Relaxed structures: amorphous Ga37Zn33In30 oxide

A learned potential made each cell by melting and quenching, and DFT then relaxed it at 0 K.

A cell of the glass, with its volume free (Ga15In13O56Zn14), relaxed in r2SCAN+rVV10:
98
Lattice="10.7409 0 0 0 10.7409 0 0 0 10.7409" pbc="T T T"
O 8.242 0.826 0.098
O 2.446 10.715 0.349
O 1.105 7.972 0.602
O 9.143 8.24 0.743
In 5.206 3.963 0.78
O 5.03 1.774 0.877
Ga 8.296 3.919 0.94
Ga 7.667 7.16 0.869
O 1.974 2.998 1.21
Zn 0.313 4.103 1.337
Ga 2.492 6.598 1.359
Zn 5.187 9.079 1.358
O 0.057 0.104 1.687
Ga 9.173 0.884 1.703
O 8.044 5.594 1.777
O 4.098 5.294 1.913
Zn 10.642 8.917 1.937
O 9.463 2.748 2.046
In 1.787 1.128 2.133
O 6.814 3.117 2.11
O 6.465 7.878 2.119
O 1.306 5.525 2.262
O 3.599 7.898 2.268
Ga 5.559 1.664 2.806
O 5.415 10.467 2.786
O 8.264 0.327 3.197
In 2.598 4.209 3.247
Ga 4.768 6.594 3.273
O 4.116 2.737 3.514
Ga 7.833 5.886 3.595
O 2.665 0.047 3.711
O 0.332 8.689 3.727
In 7.014 9.311 3.743
Zn 3.862 9.354 3.705
In 8.187 2.624 3.805
O 1.505 2.501 3.892
O 6.121 5.507 4.035
O 8.377 7.606 3.987
O 8.778 4.574 4.425
O 5.08 8.093 4.532
O 6.314 2.128 4.568
O 3.657 5.616 4.605
Ga 10.002 7.742 4.817
Zn 1.319 9.865 4.826
Zn 3.135 1.625 4.93
In 5.234 3.91 5.091
Zn 0.382 2.235 5.435
O 9.111 2.1 5.577
O 7.268 10.085 5.629
O 0.131 6.46 5.744
In 9.225 0.038 5.95
O 0.557 0.407 5.998
O 2.457 8.669 5.983
In 4.144 7.148 6.201
O 3.397 3.434 6.334
In 9.51 4.994 6.319
O 4.024 0.703 6.443
O 0.479 3.827 6.415
O 9.704 8.795 6.372
O 7.969 6.31 7.018
Zn 7.853 2.522 7.054
O 6.15 3.532 7.083
Ga 2.008 4.489 7.06
Zn 1.038 7.558 7.132
Ga 3.243 9.929 7.118
O 2.57 6.258 7.325
In 6.356 10.391 7.417
O 4.794 8.915 7.525
Ga 8.718 7.85 7.644
O 8.283 0.735 7.828
In 4.419 2.426 7.876
O 8.788 3.933 8.022
O 5.229 6.362 7.983
In 6.967 5.076 8.499
O 7.384 8.827 8.483
O 2.122 9.633 8.544
O 10.299 7.285 8.553
O 5.643 1.003 8.872
O 1.571 4.341 8.886
O 2.85 1.544 9.043
Zn 3.57 5.622 8.967
Ga 5.791 7.917 9.01
Zn 10.447 3.707 9.058
O 0.021 1.749 9.346
Ga 1.345 0.421 9.449
Ga 9.308 0.589 9.356
O 4.274 3.899 9.591
O 10.505 9.954 9.579
Zn 2.435 3.155 10.109
O 6.764 6.659 10.085
Ga 10.399 8.178 10.128
O 4.903 9.199 10.234
Zn 4.181 0.607 10.296
O 6.976 3.751 10.281
In 2.804 8.753 10.307
Zn 6.661 1.758 10.358
O 3.271 6.764 10.425
O 9.801 4.452 10.724

A cell of the glass, with its volume free (Ga16In12O56Zn14), relaxed in r2SCAN+rVV10:
98
Lattice="10.657 0 0 0 10.657 0 0 0 10.657" pbc="T T T"
In 3.031 2.461 0.018
O 3.766 6.506 0.024
O 7.592 1.823 0.058
O 4.892 3.341 0.148
O 6.338 6.115 0.066
Zn 9.603 1.123 0.18
O 9.382 4.845 0.264
Zn 10.426 6.674 0.572
O 2.01 0.802 0.684
O 9.107 10.01 0.944
Zn 4.968 5.083 0.963
O 4.012 9.299 1.006
Ga 6.171 2.454 1.148
O 1.041 8.713 1.109
O 10.376 2.531 1.291
Zn 7.335 10.492 1.389
In 7.452 7.127 1.589
O 5.652 0.761 1.658
In 2.887 7.625 1.663
O 1.435 6.064 1.839
Zn 8.826 3.78 1.854
O 2.642 3.055 2.075
O 6.871 3.774 2.246
O 6.592 8.912 2.211
O 9.493 7.391 2.262
Ga 10.281 9.167 2.407
In 1.365 1.489 2.6
Ga 4.616 10.051 2.631
Ga 2.441 4.729 2.733
O 4.193 5.36 2.685
O 10.535 0.212 3.109
O 3.055 0.214 3.44
O 3.857 8.265 3.374
O 9.528 4.426 3.524
O 6.797 6.642 3.569
In 10.569 6.313 3.711
In 5.754 4.633 3.953
O 0.627 8.388 4.011
Ga 6.929 8.59 4.093
O 5.703 10.223 4.241
O 1.557 5.127 4.326
Zn 2.322 9.242 4.353
O 8.591 9.365 4.404
O 8.025 1.836 4.474
Zn 9.471 0.59 4.641
Zn 3.464 1.784 4.649
O 1.602 2.283 4.623
O 5.234 2.555 4.647
Ga 8.624 3.56 4.851
Zn 4.462 7.279 4.947
Ga 6.405 1.164 5.031
Ga 0.947 3.752 5.418
O 4.467 5.473 5.488
O 7.204 4.519 5.572
O 9.64 6.576 5.619
O 6.347 8.013 5.867
O 3.357 8.571 5.948
In 10.025 8.748 5.85
Zn 4.586 10.003 5.96
O 9.959 3.254 6.096
O 10.28 0.155 6.354
O 3.384 0.788 6.356
In 7.692 6.418 6.492
O 6.268 0.194 6.692
Ga 3.392 4.979 6.865
O 1.567 4.637 6.973
Zn 6.129 3.951 7.22
O 0.757 8.078 7.206
Ga 6.799 9.202 7.449
O 4.298 3.518 7.536
In 0.141 6.161 7.508
O 8.48 8.357 7.509
Zn 2.582 8.299 7.663
Ga 3.835 1.761 7.789
O 7.33 2.578 7.79
Zn 9.06 3.369 7.841
In 0.612 1.048 7.859
O 8.983 5.302 7.981
O 6.366 5.727 8.079
O 3.429 6.3 8.205
O 5.438 8.404 8.581
O 2.28 1.803 8.741
Ga 6.874 1.344 9.016
O 10.143 2.426 9.128
O 7.287 10.196 9.141
O 4.985 1.125 9.157
Ga 5.172 6.654 9.178
O 2.756 9.441 9.168
O 0.015 10.404 9.447
O 0.73 6.605 9.523
In 9.074 9.093 9.485
Zn 7.988 5.676 9.613
Ga 2.339 5.823 9.727
In 4.688 9.851 9.86
O 1.818 4.128 10.188
Ga 0.059 3.639 10.448
O 8.634 7.372 10.418
Ga 1.553 9.931 10.46

A cell of the glass, with its volume free (Ga17In13O59Zn14), relaxed in r2SCAN+rVV10:
103
Lattice="10.9328 0 0 0 10.9328 0 0 0 10.9328" pbc="T T T"
O 1.594 1.271 0.07
O 7.833 4.468 0.084
Zn 9.78 4.374 0.238
O 5.464 9.751 0.228
Zn 3.437 0.296 0.403
Ga 9.071 1.62 0.38
O 9.97 6.253 0.489
O 1.786 6.733 0.499
In 0.649 10.079 0.659
In 6.42 0.513 0.941
O 8.013 8.507 0.91
O 5.575 6.783 1.017
Ga 1.343 2.885 1.099
Ga 4.65 3.116 1.125
O 10.286 2.792 1.338
In 3.587 6.013 1.283
O 2.536 9.811 1.303
O 9.957 0.232 1.415
O 2.979 3.871 1.442
Zn 7.006 5.498 1.517
O 4.618 1.348 1.577
O 7.682 1.993 1.588
Ga 0.368 6.797 1.675
Zn 5.902 8.576 1.746
O 10.849 8.53 2.191
O 5.685 4.05 2.358
In 8.954 9.489 2.614
O 6.963 10.212 2.606
O 0.402 5.266 2.747
O 1.345 1.984 2.777
Ga 10.5 1.499 2.872
O 8.314 5.126 3.007
O 3.01 6.561 3.2
Zn 2.734 9.784 3.162
In 7.452 3.099 3.341
O 4.59 8.974 3.278
Zn 2.027 5.074 3.869
O 9.969 0.016 4.006
Zn 2.771 2.131 4.014
O 9.552 2.764 3.987
Ga 10.077 4.599 3.957
O 5.748 6.406 4.111
In 5.683 10.763 4.106
O 3.726 0.451 4.18
Ga 4.256 7.45 4.214
Zn 5.056 4.567 4.295
O 8.748 8.392 4.5
In 7.717 6.399 4.676
O 6.974 1.433 4.791
O 3.346 3.855 4.752
O 1.729 9.54 4.838
Zn 10.745 9.219 5.017
Zn 9.012 1.118 5.202
O 6.731 4.063 5.184
O 0.777 4.701 5.311
O 9.371 5.481 5.449
O 6.252 9.512 5.67
Ga 2.666 10.901 5.724
O 1.828 1.574 5.786
O 3.791 7.298 6.015
Ga 8.003 9.08 6.214
Ga 6.867 2.723 6.459
O 0.363 7.619 6.467
In 2.001 3.499 6.554
Ga 10.803 5.754 6.65
O 7.335 7.314 6.65
O 9.644 9.835 6.694
Zn 5.379 8.078 6.845
O 8.647 1.95 6.855
Ga 2.211 7.399 6.927
O 3.887 10.231 6.875
Zn 5.662 0.004 7.098
O 5.417 1.917 7.308
O 0.146 3.266 7.597
O 1.698 5.689 7.627
O 7.315 10.249 7.865
Ga 9.314 3.506 8.025
O 7.445 3.714 8.04
O 9.576 5.463 8.129
Ga 7.965 6.409 8.163
In 0.102 9.104 8.181
In 8.961 0.522 8.396
O 2.119 8.521 8.388
O 2.769 2.989 8.453
O 0.082 0.207 8.677
O 5.187 8.449 8.735
Zn 3.603 9.694 8.749
Ga 4.345 2.135 8.824
O 6.431 5.877 8.987
O 8.437 7.944 9.116
In 0.897 2.09 9.18
O 4.03 0.469 9.503
O 9.507 2.365 9.602
Ga 6.669 4.174 9.657
In 1.883 5.476 9.697
In 6.92 9.319 9.745
Zn 5.105 6.92 9.893
O 5.318 3.008 10.235
O 3.867 5.524 10.165
O 10.712 8.831 10.211
O 7.947 0.309 10.332
O 0.779 3.932 10.479
Ga 9.292 7.776 10.758

A cell of the glass, with its volume free (Ga15In13O56Zn14), relaxed in r2SCAN+rVV10:
98
Lattice="10.7791 0 0 0 10.7791 0 0 0 10.7791" pbc="T T T"
Zn 10.741 3.072 0.147
O 0.294 10.439 0.24
Ga 4.86 1.367 0.606
O 6.518 0.49 0.814
O 7.755 6.519 0.771
O 4.792 7.31 0.865
O 3.396 0.231 1.048
O 1.358 2.112 1.125
In 7.916 2.189 1.056
O 1.632 5.037 1.113
Ga 0.343 8.839 1.185
O 9.376 3.79 1.339
In 3.057 3.539 1.501
O 2.162 8.645 1.655
In 7.871 9.876 1.864
O 4.826 2.508 2.118
O 8.936 0.845 2.325
O 9.772 8.878 2.442
O 4.098 5.138 2.553
Ga 5.011 6.798 2.622
O 6.593 8.363 2.636
Ga 2.79 10.135 2.594
Zn 7.898 6.811 2.688
Zn 1.98 5.531 2.937
O 7.39 3.159 3.056
Ga 5.655 3.918 3.098
Ga 9.062 4.07 3.121
In 0.847 1.993 3.394
O 2.24 3.555 3.527
O 6.368 5.732 3.475
O 9.302 5.812 3.55
O 1.323 10.727 3.566
O 4.097 10.431 3.858
Zn 8.358 1.539 4.064
Ga 9.806 9.644 4.125
O 9.957 2.85 4.15
O 4.387 7.578 4.23
O 7.89 10.049 4.274
O 1.315 6.482 4.365
In 5.768 9.251 4.358
Ga 10.365 6.413 4.943
O 5.232 3.669 4.951
Zn 2.839 0.247 5.161
O 9.787 8.119 5.152
Zn 5.354 5.88 5.274
Zn 2.687 7.333 5.439
O 1.794 1.924 5.522
In 3.182 3.48 5.512
O 7.69 1.558 5.817
O 10.189 10.57 5.756
O 3.519 5.461 6.015
Zn 6.46 2.892 6.131
O 5.931 9.782 6.375
O 6.485 6.89 6.533
In 7.953 10.397 6.461
O 9.631 5.728 6.552
O 1.186 7.923 6.833
Ga 10.413 8.884 6.852
O 2.706 10.683 7
In 0.685 1.059 7.118
O 3.795 7.949 7.089
Ga 8.207 6.74 7.241
Ga 5.553 8.309 7.402
O 10.133 2.606 7.468
O 8.669 8.547 7.506
O 3.975 2.654 7.55
Zn 10.51 4.481 7.766
O 7.188 3.335 7.864
In 3.344 6.101 8.004
Zn 2.229 8.968 8.05
Ga 3.602 0.844 8.344
Ga 8.561 2.195 8.327
O 0.008 10.177 8.292
O 8.057 0.375 8.432
O 1.682 4.852 8.354
O 1.813 1.581 9.035
Zn 2.59 3.33 8.966
O 4.958 5.354 9.047
O 7.959 6.317 9.02
In 5.544 3.324 9.132
O 5.712 8.569 9.252
O 5.175 0.97 9.4
O 2.494 7.299 9.525
O 2.882 10.11 9.519
O 10.226 4.599 9.725
Zn 6.642 10.355 9.661
Ga 9.645 10.668 9.714
O 9.334 1.775 10.099
In 0.999 5.978 10.197
In 6.136 6.612 10.184
Zn 8.803 7.666 10.188
O 3.846 2.918 10.445
Zn 8.477 4.886 10.609
O 8.375 9.531 10.565
Ga 1.832 0.636 10.689
O 6.91 3.622 10.697
In 3.566 8.62 10.732
O 10.611 7.559 10.766
